Relaxed structures: R-3m Ba3P2O8(0001) on P42/mnm SnO2(101)

2 cells of Ba3P2O8(0001) on 2 of SnO2(101), with [1-210] along [10-1]; the film is strained by +2.8% and −1.6% in the plane and −0.1% along its normal. The learned potential PET-MAD placed the film on the substrate, for up to three pairs of terminations. DFT then relaxed up to 6 Å on each side of the interface, with the rest of the substrate held and the rest of the film rigid, and the same atoms of each slab alone.

The strained slab of R-3m Ba3P2O8(0001) alone (18 Ba, 48 O and 12 P atoms), relaxed in r2SCAN+rVV10:
78
Lattice="0 5.7317 0 -9.5039 0 0 0 0 32" pbc="T T F"
Ba -1.214 2.623 6.559
Ba -5.966 5.489 6.559
O -6.087 2.621 6.902
O -1.335 5.488 6.902
O -3.509 1.014 6.988
O -8.262 1.365 6.994
O -8.26 3.88 6.989
O -3.509 4.231 6.995
P -7.512 2.623 7.498
P -2.76 5.489 7.498
O -7.443 2.627 9.039
Ba -4.38 2.619 9.006
Ba -9.132 5.486 9.006
O -2.691 5.495 9.039
O -1.234 2.628 9.062
O -5.986 5.494 9.062
P -1.202 2.624 10.604
P -5.954 5.49 10.604
O -5.215 1.024 11.108
O -0.462 1.357 11.103
O -2.649 2.623 11.146
O -0.463 3.89 11.107
O -5.214 4.222 11.103
O -7.401 5.489 11.146
Ba -7.511 2.624 11.652
Ba -2.759 5.49 11.652
Ba -4.337 2.624 13.387
Ba -9.089 5.49 13.387
O -6.647 1.027 13.939
O -1.889 1.357 13.935
O -9.215 2.616 13.89
O -1.895 3.893 13.939
O -6.641 4.223 13.935
O -4.463 5.482 13.89
P -1.155 2.625 14.447
P -5.907 5.49 14.447
Ba -7.508 2.624 15.997
O -4.385 2.618 16.014
O -1.121 2.625 15.982
O -9.137 5.484 16.014
O -5.873 5.491 15.982
Ba -2.756 5.49 15.997
P -4.354 2.621 17.548
P -9.106 5.487 17.548
O -8.372 1.023 18.06
O -3.617 1.353 18.059
O -5.799 2.633 18.102
O -3.62 3.889 18.06
O -8.368 4.219 18.059
O -1.047 5.499 18.102
Ba -1.175 2.624 18.61
Ba -5.927 5.49 18.61
Ba -7.505 2.624 20.345
Ba -2.753 5.49 20.345
O -2.879 2.616 20.848
O -7.631 5.482 20.848
O -0.311 1.027 20.897
O -5.057 1.357 20.893
O -5.063 3.893 20.897
O -0.305 4.223 20.893
P -4.322 2.625 21.396
P -9.074 5.49 21.396
O -7.574 2.614 22.944
O -4.286 2.623 22.936
O -9.038 5.489 22.936
O -2.822 5.48 22.944
Ba -1.154 2.628 22.99
Ba -5.906 5.494 22.99
P -7.518 2.623 24.486
P -2.766 5.489 24.486
O -2.021 1.018 24.991
O -6.769 1.368 25
O -6.773 3.884 24.991
O -2.017 4.234 25
O -8.945 2.623 25.071
O -4.193 5.489 25.071
Ba -4.319 2.624 25.445
Ba -9.071 5.49 25.445
